Relaxed structures: R-3m CdCN2(01-12) on P6322 BaAl2O4(0001)

5 cells of CdCN2(01-12) on 4 of BaAl2O4(0001), with [01-1-1] along [11-20]; the film is strained by +1.7% and −1.7% in the plane and +0.5% along its normal. The learned potential PET-MAD placed the film on the substrate, for up to three pairs of terminations. DFT then relaxed up to 6 Å on each side of the interface, with the rest of the substrate held and the rest of the film rigid, and the same atoms of each slab alone.

The interface (40 Al, 20 Ba, 35 C, 35 Cd, 70 N and 80 O atoms), relaxed in r2SCAN+rVV10:
280
Lattice="5.1834 0 0 0 17.9559 0 0 0 53.76" pbc="T T F"
O 2.599 1.495 6.746
O 0.008 5.984 6.746
O 2.599 10.473 6.746
O 0.008 14.962 6.746
Ba 5.179 -0.001 7.005
Ba 2.587 4.488 7.005
Ba 5.179 8.977 7.005
Ba 2.587 13.466 7.005
Al 2.592 1.497 8.476
Al 0 5.986 8.476
Al 2.592 10.475 8.476
Al 0 14.964 8.476
O 3.359 0.008 9.061
O 0.914 1.577 9.052
O 3.496 2.91 9.058
O 0.767 4.497 9.061
O 3.506 6.067 9.052
O 0.904 7.398 9.058
O 3.359 8.986 9.061
O 0.914 10.555 9.052
O 3.496 11.887 9.058
O 0.767 13.475 9.061
O 3.506 15.044 9.052
O 0.904 16.376 9.058
Al 5.182 2.993 9.536
Al 2.591 7.482 9.536
Al 5.182 11.971 9.536
Al 2.591 16.46 9.536
Ba 5.183 0.001 11.275
O 0 2.989 11.276
Ba 2.591 4.49 11.275
O 2.592 7.478 11.276
Ba 5.183 8.979 11.275
O 0 11.967 11.276
Ba 2.591 13.468 11.275
O 2.592 16.456 11.276
Al 0 2.993 13.017
Al 2.592 7.482 13.017
Al 0 11.971 13.017
Al 2.592 16.459 13.017
O 1.823 0 13.494
O 4.272 1.579 13.494
O 1.68 2.91 13.494
O 4.415 4.489 13.494
O 1.68 6.068 13.494
O 4.272 7.399 13.494
O 1.823 8.978 13.494
O 4.272 10.556 13.494
O 1.68 11.888 13.494
O 4.415 13.467 13.494
O 1.68 15.046 13.494
O 4.272 16.377 13.494
Al 2.592 1.496 13.972
Al 0 5.985 13.972
Al 2.592 10.474 13.972
Al 0 14.963 13.972
Ba 0 0 15.711
O 2.592 1.496 15.711
Ba 2.592 4.489 15.711
O 0 5.985 15.711
Ba 0 8.978 15.711
O 2.592 10.474 15.711
Ba 2.592 13.467 15.711
O 0 14.963 15.711
Al 2.592 1.496 17.45
Al 0 5.985 17.45
Al 2.592 10.474 17.45
Al 0 14.963 17.45
O 3.361 0 17.928
O 0.911 1.579 17.928
O 3.503 2.91 17.928
O 0.769 4.489 17.928
O 3.503 6.068 17.928
O 0.911 7.399 17.928
O 3.361 8.978 17.928
O 0.911 10.556 17.928
O 3.503 11.888 17.928
O 0.769 13.467 17.928
O 3.503 15.046 17.928
O 0.911 16.377 17.928
Al 0 2.993 18.405
Al 2.592 7.482 18.405
Al 0 11.971 18.405
Al 2.592 16.459 18.405
Ba 0 0 20.144
O 0 2.993 20.144
Ba 2.592 4.489 20.144
O 2.592 7.482 20.144
Ba 0 8.978 20.144
O 0 11.971 20.144
Ba 2.592 13.467 20.144
O 2.592 16.459 20.144
Al 0 2.993 21.884
Al 2.592 7.482 21.884
Al 0 11.971 21.884
Al 2.592 16.459 21.884
O 1.823 0 22.361
O 4.272 1.579 22.361
O 1.68 2.91 22.361
O 4.415 4.489 22.361
O 1.68 6.068 22.361
O 4.272 7.399 22.361
O 1.823 8.978 22.361
O 4.272 10.556 22.361
O 1.68 11.888 22.361
O 4.415 13.467 22.361
O 1.68 15.046 22.361
O 4.272 16.377 22.361
Al 0.013 14.951 22.831
Al 2.594 1.493 22.851
Al 0.01 5.987 22.88
Al 2.564 10.486 22.854
Ba 5.175 17.937 24.408
Ba 2.59 13.453 24.485
O 2.657 1.215 24.581
O 0.143 6.1 24.65
Ba 0.057 8.947 24.551
O 2.197 10.681 24.563
O 0.182 14.889 24.564
Ba 2.552 4.558 24.731
Al 2.678 10.561 26.233
Al 2.496 1.412 26.303
O 3.198 8.911 26.269
O 3.926 11.768 26.34
Al 5.108 15.04 26.261
Al 5.152 5.97 26.423
O 3.395 15.242 26.36
O 0.759 1.507 26.53
O 3.359 2.85 26.681
O 3.462 6.188 26.728
O 0.576 4.373 26.767
O 0.775 16.506 26.785
Al 5.015 2.877 27.133
O 0.708 13.749 27.125
O 3.162 0.018 27.177
O 0.881 7.248 27.226
Al 2.598 7.598 27.202
Al 2.459 16.366 27.235
O 1.31 10.87 27.299
Al 0.097 12.13 27.323
Cd 5.18 17.947 28.263
N 5.049 2.167 28.945
N 2.674 8.448 28.989
N 2.448 15.844 29.048
N 4.85 12.244 29.192
N 2.439 5.267 29.462
C 3.756 8.67 29.532
C 3.648 12.305 29.523
Cd 1.022 14.176 29.533
C 3.578 15.954 29.522
Cd 0.93 6.929 29.612
Cd 1.248 10.437 29.553
C 4.021 2.123 29.689
C 3.594 5.265 29.828
Cd 1.338 3.483 29.935
N 2.499 12.362 29.867
N 4.724 16.117 29.917
N 4.824 8.884 30.079
N 4.766 5.247 30.209
N 3.09 2.017 30.422
N 1.037 14.25 31.927
N 1.155 7.135 32.028
N 1.127 10.696 31.976
N 1.005 17.953 32.078
N 0.969 3.416 32.199
C 2.177 14.249 32.407
Cd 4.824 16.154 32.385
Cd 4.661 1.673 32.523
Cd 4.822 5.315 32.514
C 2.279 7.146 32.505
Cd 4.884 8.897 32.479
C 2.254 10.727 32.462
Cd 4.859 12.497 32.514
C 2.129 17.893 32.53
C 2.103 3.486 32.669
N 3.393 10.746 32.93
N 3.31 14.266 32.877
N 3.418 7.155 32.98
N 3.286 17.827 32.984
N 3.251 3.569 33.081
N 5.172 1.68 34.799
N 5.172 5.271 34.799
N 5.172 8.862 34.799
N 5.172 12.453 34.799
N 5.172 16.044 34.799
C 1.096 1.757 35.321
Cd 3.684 3.555 35.321
C 1.096 5.348 35.321
Cd 3.684 7.146 35.321
C 1.096 8.939 35.321
Cd 3.684 10.738 35.321
C 1.096 12.531 35.321
Cd 3.684 14.329 35.321
C 1.096 16.122 35.321
Cd 3.684 17.92 35.321
N 2.204 1.831 35.842
N 2.204 5.422 35.842
N 2.204 9.013 35.842
N 2.204 12.604 35.842
N 2.204 16.195 35.842
N 4.008 3.475 37.636
N 4.008 7.066 37.636
N 4.008 10.658 37.636
N 4.008 14.249 37.636
N 4.008 17.84 37.636
Cd 2.521 1.76 38.157
C 5.116 3.553 38.157
Cd 2.521 5.351 38.157
C 5.116 7.144 38.157
Cd 2.521 8.942 38.157
C 5.116 10.735 38.157
Cd 2.521 12.533 38.157
C 5.116 14.326 38.157
Cd 2.521 16.124 38.157
C 5.116 17.917 38.157
N 1.041 0.035 38.679
N 1.041 3.626 38.679
N 1.041 7.217 38.679
N 1.041 10.808 38.679
N 1.041 14.4 38.679
N 2.845 1.68 40.472
N 2.845 5.271 40.472
N 2.845 8.862 40.472
N 2.845 12.453 40.472
N 2.845 16.044 40.472
C 3.952 1.757 40.994
Cd 1.357 3.555 40.994
C 3.952 5.348 40.994
Cd 1.357 7.146 40.994
C 3.952 8.939 40.994
Cd 1.357 10.738 40.994
C 3.952 12.531 40.994
Cd 1.357 14.329 40.994
C 3.952 16.122 40.994
Cd 1.357 17.92 40.994
N 5.061 1.831 41.515
N 5.061 5.422 41.515
N 5.061 9.013 41.515
N 5.061 12.604 41.515
N 5.061 16.195 41.515
N 1.699 3.581 43.327
N 1.699 7.172 43.327
N 1.699 10.763 43.327
N 1.699 14.354 43.327
N 1.699 17.946 43.327
Cd 0.255 1.787 43.849
C 2.841 3.584 43.773
Cd 0.255 5.378 43.849
C 2.841 7.175 43.773
Cd 0.255 8.969 43.849
C 2.841 10.766 43.773
Cd 0.255 12.56 43.849
C 2.841 14.357 43.773
Cd 0.255 16.151 43.849
C 2.841 17.948 43.773
N 3.978 3.586 44.224
N 3.978 7.177 44.224
N 3.978 10.768 44.224
N 3.978 14.359 44.224
N 3.978 17.95 44.224
N 0.473 1.789 46.267
N 0.473 5.38 46.267
N 0.473 8.972 46.267
N 0.473 12.563 46.267
N 0.473 16.154 46.267
C 1.655 1.788 46.645
Cd 4.168 3.585 46.559
C 1.655 5.379 46.645
Cd 4.168 7.176 46.559
C 1.655 8.97 46.645
Cd 4.168 10.768 46.559
C 1.655 12.561 46.645
Cd 4.168 14.359 46.559
C 1.655 16.153 46.645
Cd 4.168 17.95 46.559
N 2.817 1.786 47.003
N 2.817 5.378 47.003
N 2.817 8.969 47.003
N 2.817 12.56 47.003
N 2.817 16.151 47.003

The strained slab of R-3m CdCN2(01-12) alone (35 C, 35 Cd and 70 N atoms), relaxed in r2SCAN+rVV10:
140
Lattice="5.1834 0 0 0 17.9559 0 0 0 30.72" pbc="T T F"
N 2.207 1.728 6.493
N 2.207 5.319 6.493
N 2.207 8.91 6.493
N 2.207 12.501 6.493
N 2.207 16.092 6.493
C 3.363 1.729 6.874
C 3.363 5.32 6.874
C 3.363 8.911 6.874
C 3.363 12.502 6.875
C 3.363 16.093 6.874
Cd 0.853 3.524 6.956
Cd 0.853 7.115 6.956
Cd 0.853 10.707 6.956
Cd 0.853 14.298 6.956
Cd 0.853 17.889 6.956
N 4.541 1.73 7.267
N 4.541 5.321 7.267
N 4.541 8.912 7.267
N 4.541 12.503 7.268
N 4.542 16.094 7.267
N 1.054 3.524 9.269
N 1.054 7.115 9.269
N 1.054 10.706 9.269
N 1.054 14.297 9.269
N 1.054 17.888 9.269
Cd 4.777 1.731 9.673
C 2.189 3.526 9.732
Cd 4.777 5.322 9.673
C 2.189 7.117 9.732
Cd 4.777 8.914 9.673
C 2.189 10.708 9.732
Cd 4.777 12.505 9.673
C 2.189 14.299 9.732
Cd 4.777 16.096 9.673
C 2.189 17.89 9.732
N 3.328 3.528 10.189
N 3.328 7.12 10.189
N 3.328 10.711 10.189
N 3.328 14.302 10.189
N 3.328 17.893 10.188
N 5.151 1.686 12
N 5.151 5.278 12
N 5.151 8.869 12
N 5.151 12.46 12
N 5.151 16.051 12
C 1.076 1.764 12.522
Cd 3.664 3.562 12.522
C 1.076 5.355 12.522
Cd 3.664 7.153 12.522
C 1.076 8.946 12.522
Cd 3.664 10.744 12.522
C 1.076 12.537 12.522
Cd 3.664 14.335 12.522
C 1.076 16.128 12.522
Cd 3.664 17.927 12.522
N 2.184 1.837 13.043
N 2.184 5.428 13.043
N 2.184 9.02 13.043
N 2.184 12.611 13.043
N 2.184 16.202 13.043
N 3.988 3.482 14.837
N 3.988 7.073 14.837
N 3.988 10.664 14.837
N 3.988 14.255 14.837
N 3.988 17.847 14.837
Cd 2.5 1.766 15.359
C 5.096 3.559 15.358
Cd 2.5 5.357 15.359
C 5.096 7.151 15.358
Cd 2.5 8.949 15.359
C 5.096 10.742 15.358
Cd 2.5 12.54 15.359
C 5.096 14.333 15.358
Cd 2.5 16.131 15.359
C 5.096 17.924 15.358
N 1.02 0.042 15.88
N 1.02 3.633 15.88
N 1.02 7.224 15.88
N 1.02 10.815 15.88
N 1.02 14.406 15.88
N 2.824 1.686 17.673
N 2.824 5.278 17.673
N 2.824 8.869 17.673
N 2.824 12.46 17.673
N 2.824 16.051 17.673
C 3.932 1.764 18.195
Cd 1.337 3.562 18.195
C 3.932 5.355 18.195
Cd 1.337 7.153 18.195
C 3.932 8.946 18.195
Cd 1.337 10.744 18.195
C 3.932 12.537 18.195
Cd 1.337 14.335 18.195
C 3.932 16.128 18.195
Cd 1.337 17.927 18.195
N 5.04 1.837 18.716
N 5.04 5.428 18.716
N 5.04 9.02 18.716
N 5.04 12.611 18.716
N 5.04 16.202 18.716
N 1.678 3.588 20.528
N 1.678 7.179 20.528
N 1.678 10.77 20.528
N 1.678 14.361 20.528
N 1.678 17.952 20.528
C 2.821 -0.001 20.974
Cd 0.235 1.794 21.05
C 2.821 3.59 20.974
Cd 0.235 5.385 21.05
C 2.821 7.182 20.974
Cd 0.235 8.976 21.05
C 2.821 10.773 20.974
Cd 0.235 12.567 21.05
C 2.821 14.364 20.974
Cd 0.235 16.158 21.05
N 3.958 0.001 21.426
N 3.958 3.592 21.426
N 3.958 7.183 21.426
N 3.958 10.774 21.426
N 3.958 14.366 21.426
N 0.453 1.796 23.468
N 0.453 5.387 23.468
N 0.453 8.978 23.468
N 0.453 12.569 23.468
N 0.453 16.161 23.468
Cd 4.148 0.001 23.761
C 1.635 1.795 23.846
Cd 4.148 3.592 23.761
C 1.635 5.386 23.846
Cd 4.148 7.183 23.761
C 1.635 8.977 23.846
Cd 4.148 10.774 23.761
C 1.635 12.568 23.846
Cd 4.148 14.365 23.761
C 1.635 16.159 23.846
N 2.796 1.793 24.204
N 2.796 5.384 24.204
N 2.796 8.975 24.204
N 2.796 12.566 24.204
N 2.796 16.158 24.204

The interface (40 Al, 20 Ba, 35 C, 35 Cd, 70 N and 80 O atoms), relaxed in r2SCAN+rVV10:
280
Lattice="5.1834 0 0 0 17.9559 0 0 0 53.76" pbc="T T F"
Al 2.585 1.495 6.8
Al 5.177 5.984 6.8
Al 2.585 10.473 6.8
Al 5.177 14.962 6.8
O 3.333 0.004 7.018
O 0.919 1.592 7.011
O 3.5 2.888 7.03
O 0.742 4.493 7.018
O 3.511 6.081 7.011
O 0.908 7.376 7.03
O 3.333 8.982 7.018
O 0.919 10.57 7.011
O 3.5 11.865 7.03
O 0.742 13.471 7.018
O 3.511 15.059 7.011
O 0.908 16.354 7.03
Al 5.178 2.991 7.451
Al 2.587 7.48 7.451
Al 5.178 11.969 7.451
Al 2.587 16.458 7.451
Ba 5.179 -0.001 9.184
O 0.004 2.99 9.2
Ba 2.587 4.488 9.184
O 2.596 7.479 9.2
Ba 5.179 8.977 9.184
O 0.004 11.967 9.2
Ba 2.587 13.466 9.184
O 2.596 16.456 9.2
Al 0 2.993 10.939
Al 2.592 7.482 10.939
Al 0 11.971 10.939
Al 2.592 16.459 10.939
O 1.823 0 11.416
O 4.272 1.579 11.416
O 1.68 2.91 11.416
O 4.415 4.489 11.416
O 1.68 6.068 11.416
O 4.272 7.399 11.416
O 1.823 8.978 11.416
O 4.272 10.556 11.416
O 1.68 11.888 11.416
O 4.415 13.467 11.416
O 1.68 15.046 11.416
O 4.272 16.377 11.416
Al 2.592 1.496 11.894
Al 0 5.985 11.894
Al 2.592 10.474 11.894
Al 0 14.963 11.894
Ba 0 0 13.633
O 2.592 1.496 13.633
Ba 2.592 4.489 13.633
O 0 5.985 13.633
Ba 0 8.978 13.633
O 2.592 10.474 13.633
Ba 2.592 13.467 13.633
O 0 14.963 13.633
Al 2.592 1.496 15.372
Al 0 5.985 15.372
Al 2.592 10.474 15.372
Al 0 14.963 15.372
O 3.361 0 15.85
O 0.911 1.579 15.85
O 3.503 2.91 15.85
O 0.769 4.489 15.85
O 3.503 6.068 15.85
O 0.911 7.399 15.85
O 3.361 8.978 15.85
O 0.911 10.556 15.85
O 3.503 11.888 15.85
O 0.769 13.467 15.85
O 3.503 15.046 15.85
O 0.911 16.377 15.85
Al 0 2.993 16.327
Al 2.592 7.482 16.327
Al 0 11.971 16.327
Al 2.592 16.459 16.327
Ba 0 0 18.067
O 0 2.993 18.067
Ba 2.592 4.489 18.067
O 2.592 7.482 18.067
Ba 0 8.978 18.067
O 0 11.971 18.067
Ba 2.592 13.467 18.067
O 2.592 16.459 18.067
Al 0 2.993 19.806
Al 2.592 7.482 19.806
Al 0 11.971 19.806
Al 2.592 16.459 19.806
O 1.823 0 20.283
O 4.272 1.579 20.283
O 1.68 2.91 20.283
O 4.415 4.489 20.283
O 1.68 6.068 20.283
O 4.272 7.399 20.283
O 1.823 8.978 20.283
O 4.272 10.556 20.283
O 1.68 11.888 20.283
O 4.415 13.467 20.283
O 1.68 15.046 20.283
O 4.272 16.377 20.283
Al 2.592 1.496 20.761
Al 0 5.985 20.761
Al 2.592 10.474 20.761
Al 0 14.963 20.761
Ba 5.181 0.093 22.513
O 2.595 1.579 22.544
Ba 2.627 4.505 22.496
O 5.059 5.904 22.47
Ba 5.165 9.006 22.469
O 2.717 10.564 22.513
Ba 2.584 13.441 22.462
O 5.167 14.753 22.487
Al 0.054 5.986 24.184
Al 5.11 14.942 24.208
Al 2.641 1.546 24.324
Al 2.626 10.502 24.268
O 1.006 7.434 24.389
O 0.82 16.431 24.461
O 0.879 4.511 24.629
O 0.9 10.616 24.562
O 3.42 15.075 24.645
O 3.348 8.977 24.739
O 3.321 17.918 24.685
O 3.617 6.128 24.812
O 0.995 1.631 24.924
O 3.644 2.862 24.915
O 3.53 11.843 24.972
O 0.651 13.533 24.962
Al 2.439 16.454 25.149
Al 2.554 7.475 25.209
Al 0.146 3.108 25.413
Al 0.068 11.92 25.403
Ba 0.071 8.898 26.611
Ba 5.063 17.788 26.684
Ba 2.573 13.608 26.799
Ba 2.718 4.704 26.86
O 2.163 7.362 26.9
O 2.159 16.336 26.855
O 0.314 3.495 27.118
O 0.467 11.649 27.099
N 4.093 1.723 29.113
N 4.264 5.704 29.21
N 4.22 9.238 29.169
N 4.32 16.486 29.202
Cd 0.306 3.714 29.318
Cd 0.36 11.181 29.305
N 4.127 13.095 29.319
C 3.055 9.254 29.539
C 2.982 1.871 29.579
C 3.128 5.695 29.671
Cd 0.517 7.425 29.695
C 2.99 13.021 29.731
C 3.179 16.48 29.658
Cd 0.434 14.749 29.808
Cd 0.468 0.259 29.947
N 1.878 9.295 29.92
N 1.838 2.053 30.035
N 1.953 5.618 30.037
N 1.793 12.942 30.044
N 2.045 16.472 30.135
N 0.069 3.84 31.801
N 0.083 11.062 31.832
N 0.144 7.462 31.984
N 0.164 14.696 32.071
N 0.181 0.276 32.151
Cd 1.57 9.297 32.348
Cd 1.59 2.168 32.425
C 4.163 3.867 32.361
Cd 1.563 5.643 32.384
C 4.184 7.475 32.439
C 4.162 11.058 32.363
Cd 1.544 12.796 32.424
C 4.204 0.3 32.548
C 4.203 14.655 32.51
Cd 1.668 16.437 32.498
N 3.048 0.329 32.947
N 3.062 3.9 32.917
N 3.046 7.486 32.895
N 3.046 11.055 32.89
N 3.058 14.607 32.945
N 1.209 2.04 34.734
N 1.209 5.631 34.734
N 1.209 9.222 34.734
N 1.209 12.813 34.734
N 1.209 16.405 34.734
Cd 2.697 0.324 35.256
C 0.102 2.117 35.255
Cd 2.697 3.916 35.256
C 0.102 5.708 35.255
Cd 2.697 7.507 35.256
C 0.102 9.3 35.255
Cd 2.697 11.098 35.256
C 0.102 12.891 35.255
Cd 2.697 14.689 35.256
C 0.102 16.482 35.255
N 4.177 2.191 35.777
N 4.177 5.782 35.777
N 4.177 9.373 35.777
N 4.177 12.964 35.777
N 4.177 16.555 35.777
N 2.373 0.244 37.571
N 2.373 3.836 37.571
N 2.373 7.427 37.571
N 2.373 11.018 37.571
N 2.373 14.609 37.571
C 1.265 0.322 38.092
Cd 3.86 2.12 38.093
C 1.265 3.913 38.092
Cd 3.86 5.711 38.093
C 1.265 7.504 38.092
Cd 3.86 9.302 38.093
C 1.265 11.095 38.092
Cd 3.86 12.893 38.093
C 1.265 14.686 38.092
Cd 3.86 16.485 38.093
N 0.157 0.395 38.614
N 0.157 3.986 38.614
N 0.157 7.578 38.614
N 0.157 11.169 38.614
N 0.157 14.76 38.614
N 3.537 2.04 40.407
N 3.537 5.631 40.407
N 3.537 9.222 40.407
N 3.537 12.813 40.407
N 3.537 16.405 40.407
Cd 5.024 0.324 40.929
C 2.429 2.117 40.929
Cd 5.024 3.916 40.929
C 2.429 5.708 40.929
Cd 5.024 7.507 40.929
C 2.429 9.3 40.929
Cd 5.024 11.098 40.929
C 2.429 12.891 40.929
Cd 5.024 14.689 40.929
C 2.429 16.482 40.929
N 1.321 2.191 41.45
N 1.321 5.782 41.45
N 1.321 9.373 41.45
N 1.321 12.964 41.45
N 1.321 16.555 41.45
N 4.682 0.35 43.262
N 4.682 3.941 43.262
N 4.682 7.532 43.262
N 4.682 11.123 43.262
N 4.682 14.715 43.262
C 3.54 0.353 43.708
C 3.54 3.944 43.708
C 3.54 7.535 43.708
C 3.54 11.126 43.708
C 3.54 14.717 43.708
Cd 0.942 2.147 43.784
Cd 0.942 5.738 43.784
Cd 0.942 9.329 43.784
Cd 0.942 12.921 43.784
Cd 0.942 16.512 43.784
N 2.403 0.355 44.16
N 2.403 3.946 44.16
N 2.403 7.537 44.16
N 2.403 11.128 44.16
N 2.403 14.719 44.16
N 0.725 2.15 46.202
N 0.725 5.741 46.202
N 0.725 9.332 46.202
N 0.725 12.923 46.202
N 0.725 16.514 46.202
Cd 2.213 0.354 46.494
Cd 2.213 3.946 46.494
Cd 2.213 7.537 46.494
Cd 2.213 11.128 46.494
Cd 2.213 14.719 46.494
C 4.726 2.148 46.58
C 4.726 5.739 46.58
C 4.726 9.331 46.58
C 4.726 12.922 46.58
C 4.726 16.513 46.58
N 3.564 2.147 46.938
N 3.564 5.738 46.938
N 3.564 9.329 46.938
N 3.564 12.92 46.938
N 3.564 16.511 46.938
